Relaxed crystal structures

Cs3NaCoH6 (R-3m), relaxed in r2SCAN:
{"group": "R-3m", "cell": {"a": 12.636, "c": 5.632}, "sites": [["Cs", "9d", 0.5, 0, 0.5], ["Na", "3b", 0, 0, 0.5], ["Co", "3a", 0, 0, 0], ["H", "18h", 0.059, 0.941, 0.1584]]}

LiY2H6 (Immm), relaxed in r2SCAN:
{"group": "Immm", "cell": {"a": 3.644, "b": 11.077, "c": 5.081}, "sites": [["Li", "2a", 0, 0, 0], ["Y", "4g", 0, 0.34, 0], ["H", "4j", 0.5, 0, 0.2516], ["H", "8l", 0, 0.1738, 0.2543]]}

CsCa2H5 (I4/mcm), relaxed in r2SCAN:
{"group": "I4/mcm", "cell": {"a": 6.575, "c": 13.408}, "sites": [["Cs", "4a", 0, 0, 0.25], ["Ca", "8h", 0.1645, 0.6645, 0], ["H", "4c", 0, 0, 0], ["H", "16l", 0.1388, 0.6388, 0.4034]]}

CsSr2H5 (I4/mcm), relaxed in r2SCAN:
{"group": "I4/mcm", "cell": {"a": 7.093, "c": 13.462}, "sites": [["Cs", "4a", 0, 0, 0.25], ["Sr", "8h", 0.163, 0.663, 0], ["H", "4c", 0, 0, 0], ["H", "16l", 0.1395, 0.6395, 0.3976]]}

RbCa2H5 (I4/mcm), relaxed in r2SCAN:
{"group": "I4/mcm", "cell": {"a": 6.554, "c": 12.631}, "sites": [["Rb", "4a", 0, 0, 0.25], ["Ca", "8h", 0.1639, 0.6639, 0], ["H", "4c", 0, 0, 0], ["H", "16l", 0.14, 0.64, 0.3973]]}
